Relaxed surfaces of Na6Mg3Si4Se12 (P2)

Miller indices refer to the conventional cell with roughly a = 6.8 Å, b = 11.7 Å, c = 7.7 Å, beta = 107.0°. A slab's termination, or an adsorbate's site, needn't be the most stable one. Unless it was free, the lattice is the bulk crystal's, which may come from another functional.

A (010) slab (3 Mg, 6 Na, 12 Se and 4 Si atoms), relaxed in r2SCAN+rVV10 with the first 7 atoms held:
25
Lattice="6.6733 0 0 -2.2025 7.4777 0 0 0 24.5637" pbc="T T F"
Mg 3.337 0 11.295
Se 1.109 1.648 11.348
Se 3.362 5.83 11.348
Na 2.235 3.739 13.068
Se 4.476 1.72 13.238
Se -0.005 5.758 13.238
Mg 0 0 13.269
Na -1.101 3.739 7.404
Se 1.262 1.766 7.513
Se 3.209 5.711 7.513
Mg 3.337 0 7.989
Se 4.571 1.815 9.339
Se -0.101 5.663 9.339
Si 0.108 1.132 9.377
Si 4.363 6.346 9.377
Na 2.235 3.739 9.519
Se 1.186 1.789 15.01
Se 3.284 5.689 15.01
Si 3.38 1.142 15.195
Na -1.101 3.739 15.156
Si 1.091 6.336 15.195
Na 0 0 16.966
Se 4.371 1.915 17.048
Na 2.235 3.739 17.043
Se 0.099 5.563 17.048

A (010) slab (3 Mg, 6 Na, 12 Se and 4 Si atoms), relaxed in r2SCAN+rVV10 with the first 8 atoms held:
25
Lattice="6.6733 0 0 -2.2025 7.4777 0 0 0 24.675" pbc="T T F"
Se 4.338 1.783 11.419
Se 0.133 5.695 11.419
Na 0 0 11.452
Na 2.235 3.739 11.495
Na -1.101 3.739 13.327
Mg 3.337 0 13.388
Se 1.164 1.809 13.506
Se 3.307 5.668 13.506
Na 2.235 3.739 7.276
Se 4.642 1.716 7.567
Se -0.172 5.762 7.567
Mg 0 0 8.083
Se 1.28 1.903 9.249
Se 3.191 5.575 9.249
Si 3.447 1.143 9.43
Si 1.023 6.335 9.43
Na -1.101 3.739 9.52
Se 4.561 1.78 15.225
Se -0.091 5.698 15.225
Si 0.106 1.129 15.428
Si 4.365 6.349 15.428
Na 2.235 3.739 15.672
Mg 3.337 0 16.738
Se 1.262 1.604 17.3
Se 3.209 5.874 17.3

A (11-1) slab (9 Mg, 18 Na, 36 Se and 12 Si atoms), relaxed in r2SCAN+rVV10 with the first 32 atoms held:
75
Lattice="8.7123 0 0 -3.4244 12.9147 0 0 0 30.1125" pbc="T T F"
Mg 0 3.484 11.686
Mg -1.712 9.933 11.682
Na 2.644 9.877 11.655
Se 6.575 5.116 12.411
Se 4.96 11.668 12.435
Se 2.137 5.05 12.544
Se 0.328 11.585 12.604
Mg 1.712 0.445 13.378
Na 0 6.927 13.39
Na 4.356 6.966 13.409
Se -0.348 2.228 14.154
Se -2.15 8.799 14.237
Se 3.773 2.144 14.324
Se 2.15 8.737 14.364
Si 2.689 4.145 14.552
Si 0.977 10.666 14.591
Na 6.068 3.847 15.061
Na 4.356 10.517 15.166
Si 0.736 3.623 15.606
Si -0.977 10.15 15.634
Se 3.756 5.652 15.892
Se -1.983 12.184 15.873
Se -0.332 5.602 15.991
Se 1.983 12.09 16.063
Na 7.781 0.764 16.731
Mg 3.424 0.944 16.82
Na 6.068 7.337 16.788
Mg 1.712 7.392 16.815
Se 1.287 2.575 17.545
Se -0.328 9.128 17.569
Se 5.562 2.51 17.677
Se 3.752 9.044 17.738
Se -1.002 7.647 7.337
Se 0.255 1.436 7.515
Na 5.507 9.452 8.222
Na 0.689 9.716 8.259
Mg 7.307 3.059 8.718
Se 5.062 4.641 8.979
Se 3.05 11.227 9.168
Se -1.361 11.375 9.248
Se 0.441 4.771 9.313
Si -0.702 6.78 9.349
Si 0.847 0.382 9.381
Na 2.752 6.319 9.807
Na 4.311 0.123 9.952
Si 6.079 6.11 10.394
Si 4.247 12.623 10.467
Se 4.909 8.06 10.781
Se 0.306 8.246 10.821
Se 6.628 1.71 10.905
Se 1.909 1.689 10.994
Na 4.302 3.336 11.495
Mg 1.662 10.759 18.343
Na 3.389 4.345 18.409
Na -0.92 4.414 18.507
Se 1.316 6.209 19.366
Se -0.236 12.524 19.365
Se 3.917 12.646 19.44
Se 5.645 6.312 19.529
Si 6.139 1.674 19.71
Si 4.401 8.237 19.782
Na 0.895 1.343 20.058
Na -0.937 8.077 20.135
Si 2.523 7.452 20.833
Si 4.31 0.938 20.863
Se 7.113 3.235 21.113
Se 1.394 9.436 21.094
Se 3.085 2.808 21.311
Se 5.382 9.69 21.259
Mg 4.81 4.731 21.442
Mg 3.204 11.221 21.486
Na 0.935 4.613 21.807
Na -0.777 11.121 21.885
Se 3.096 6.325 22.705
Se 1.515 12.78 22.751

A (110) slab (6 Mg, 12 Na, 24 Se and 8 Si atoms), relaxed in r2SCAN+rVV10 with the first 17 atoms held:
50
Lattice="7.7954 0 0 1.8855 13.2272 0 0 0 25.9089" pbc="T T F"
Na 4.84 8.35 11.094
Se 6.4 5.747 11.46
Se 7.423 12.417 11.557
Mg 7.795 3.402 12.015
Mg 8.738 10.007 12.011
Se 2.37 7.574 12.339
Se 1.267 0.981 12.424
Na 3.898 4.996 12.897
Na 4.84 11.817 13.012
Se 5.525 2.589 13.42
Se 6.389 9.348 13.444
Mg 6.853 0.126 13.861
Na 7.795 6.764 13.874
Se 1.395 4.178 14.297
Se 2.257 10.904 14.293
Na 2.955 1.677 14.719
Na 3.898 8.404 14.782
Na 4.659 1.501 7.672
Se 7.425 5.532 7.81
Se 8.075 12.435 7.814
Na 1.822 9.821 8.309
Se 2.055 1.028 8.58
Se 3.404 7.334 8.726
Mg 0.695 3.344 8.803
Na 4.87 4.966 9.125
Na 5.813 11.383 9.18
Si 6.641 0.137 9.809
Si 7.65 6.692 9.769
Se 7.332 8.952 9.759
Se 6.291 2.422 9.855
Si 2.072 6.519 10.323
Si 2.946 13.211 10.354
Se 2.331 4.219 10.624
Se 3.34 10.979 10.554
Se 6.421 12.502 15.316
Se 5.322 5.795 15.433
Si 5.745 3.549 15.484
Si 6.715 10.197 15.533
Si 7.952 3.415 16.034
Se 0.496 1.145 16.226
Si 8.921 10.148 16.164
Se 1.52 7.894 16.418
Na 2.884 5.377 16.776
Mg 6.058 0.16 17.147
Mg 7.012 7.015 17.062
Se 5.485 9.157 17.122
Se 4.608 2.505 17.193
Se 8.231 4.569 17.983
Se 9.149 11.32 18.069
Na 1.991 2.127 18.415

A (120) slab (9 Mg, 18 Na, 36 Se and 12 Si atoms), relaxed in r2SCAN+rVV10 with the first 43 atoms held:
75
Lattice="7.7954 0 0 3.7709 17.2596 0 0 0 30.3713" pbc="T T F"
Si 7.644 6.467 11.737
Se 8.274 12.516 11.703
Na 6.726 14.992 12.096
Si 2.037 5.995 12.164
Se 1.267 0.185 12.316
Se 7.311 8.621 12.411
Mg 7.795 2.607 12.715
Na 5.783 11.189 12.662
Se 6.4 5.005 12.951
Se 4.143 13.712 13.011
Na 4.84 7.587 13.45
Mg 10.624 16.169 13.397
Se 5.525 1.383 13.78
Se 3.292 10.102 13.886
Si 8.59 12.776 13.936
Na 3.898 3.829 14.066
Se 2.37 6.449 14.375
Si 2.976 12.297 14.369
Se 8.414 14.964 14.558
Na 2.955 0.098 14.713
Mg 8.738 8.856 14.854
Se 1.395 2.601 15.125
Se 7.423 11.283 15.208
Na 7.795 5.183 15.565
Se 4.156 16.301 15.897
Si 5.758 1.719 16.03
Se 6.389 7.768 15.996
Na 4.84 10.244 16.389
Si 7.947 1.246 16.457
Se 3.153 12.696 16.609
Se 5.425 3.873 16.704
Na 3.898 6.441 16.955
Mg 9.681 15.118 17.008
Se 4.514 0.257 17.244
Se 2.257 8.964 17.304
Na 2.955 2.838 17.743
Mg 8.738 11.42 17.691
Se 7.41 13.894 18.073
Se 1.407 5.353 18.179
Si 6.705 8.028 18.229
Na 5.783 16.34 18.36
Se 0.485 1.7 18.668
Si 8.886 7.548 18.662
Se 9.683 17.185 7.447
Na 4.502 2.239 8.027
Na 7.296 16.074 8.417
Se 1.898 1.362 8.689
Se 7.435 6.023 9.481
Si 6.479 0.264 9.562
Se 4.965 14.874 9.585
Mg 8.426 3.603 9.66
Si 4.648 17.095 10.07
Se 6.222 2.418 10.339
Na 4.896 5.027 10.487
Se 3.367 7.289 10.887
Mg 10.496 14.044 10.919
Se 9.11 16.161 11.029
Na 9.661 9.697 11.344
Se 2.301 3.754 11.644
Mg 6.92 4.502 18.706
Se 6.436 10.22 18.779
Na 4.937 12.721 18.984
Se 5.446 6.534 19.418
Se 11.097 15.116 19.444
Na 5.845 0.207 19.87
Se 10.214 11.552 19.961
Si 7.723 14.168 20.366
Mg 8.077 10.35 20.765
Si 9.93 13.693 20.819
Se 9.132 8.002 20.875
Se 7.17 16.265 20.956
Se 6.632 12.511 21.58
Na 5.006 15.01 22.169
Na 4.043 11.342 22.287
Se 10.47 13.735 22.973
